Relaxed crystal structures

La2BiI2 (P-3m1), relaxed in r2SCAN+rVV10:
{"group": "P-3m1", "cell": {"a": 4.59, "c": 10.989}, "sites": [["La", "2d", "1/3", "2/3", 0.1678], ["Bi", "1a", 0, 0, 0], ["I", "2d", "1/3", "2/3", 0.6517]]}

La2Os2I (P-3m1), relaxed in r2SCAN+rVV10:
{"group": "P-3m1", "cell": {"a": 4.256, "c": 19.246}, "sites": [["La", "2d", "1/3", "2/3", 0.0821], ["La", "2d", "1/3", "2/3", 0.2957], ["Os", "2c", 0, 0, 0.1926], ["Os", "2d", "1/3", "2/3", 0.8225], ["I", "2d", "1/3", "2/3", 0.5894]]}

La2O2I (P4/nmm), relaxed in r2SCAN+rVV10:
{"group": "P4/nmm", "origin": 1, "cell": {"a": 4.161, "c": 15.208}, "sites": [["La", "2c", 0, 0.5, 0.1246], ["La", "2c", 0, 0.5, 0.7218], ["O", "4f", 0, 0, 0.2001], ["I", "2c", 0, 0.5, 0.4005]]}

La2O2Br (P4/nmm), relaxed in r2SCAN+rVV10:
{"group": "P4/nmm", "origin": 1, "cell": {"a": 4.156, "c": 13.489}, "sites": [["La", "2c", 0, 0.5, 0.1405], ["La", "2c", 0, 0.5, 0.6854], ["O", "4f", 0, 0, 0.2258], ["Br", "2c", 0, 0.5, 0.4248]]}

La2O2Cl (P4/nmm), relaxed in r2SCAN+rVV10:
{"group": "P4/nmm", "origin": 1, "cell": {"a": 4.131, "c": 12.984}, "sites": [["La", "2c", 0, 0.5, 0.1461], ["La", "2c", 0, 0.5, 0.6713], ["O", "4f", 0, 0, 0.2358], ["Cl", "2c", 0, 0.5, 0.4307]]}

La2O2F (P4/nmm), relaxed in r2SCAN+rVV10:
{"group": "P4/nmm", "origin": 1, "cell": {"a": 4.1, "c": 11.943}, "sites": [["La", "2c", 0, 0.5, 0.1591], ["La", "2c", 0, 0.5, 0.6372], ["O", "4f", 0, 0, 0.2591], ["F", "2b", 0, 0, 0.5]]}

La2O2Cl (P-3m1), relaxed in r2SCAN+rVV10:
{"group": "P-3m1", "cell": {"a": 4.094, "c": 7.083}, "sites": [["La", "2d", "1/3", "2/3", 0.3048], ["O", "2d", "1/3", "2/3", 0.6413], ["Cl", "1a", 0, 0, 0]]}

La2O2Cl (I4/mmm), relaxed in r2SCAN+rVV10:
{"group": "I4/mmm", "cell": {"a": 4.106, "c": 26.471}, "sites": [["La", "4e", 0, 0, 0.0751], ["La", "4e", 0, 0, 0.3345], ["O", "8g", 0, 0.5, 0.1197], ["Cl", "4e", 0, 0, 0.2157]]}

La2O2Br (Cmcm), relaxed in r2SCAN+rVV10:
{"group": "Cmcm", "cell": {"a": 4.131, "b": 27.248, "c": 4.164}, "sites": [["La", "4c", 0, 0.0716, 0.25], ["La", "4c", 0, 0.3421, 0.25], ["O", "4c", 0, 0.6142, 0.25], ["O", "4c", 0, 0.8864, 0.25], ["Br", "4c", 0, 0.2126, 0.25]]}

La2O2Br (R-3m), relaxed in r2SCAN+rVV10:
{"group": "R-3m", "cell": {"a": 4.054, "c": 50.317}, "sites": [["La", "6c", 0, 0, 0.3692], ["La", "6c", 0, 0, 0.7627], ["O", "6c", 0, 0, 0.4169], ["O", "6c", 0, 0, 0.7145], ["Br", "6c", 0, 0, 0.1355]]}
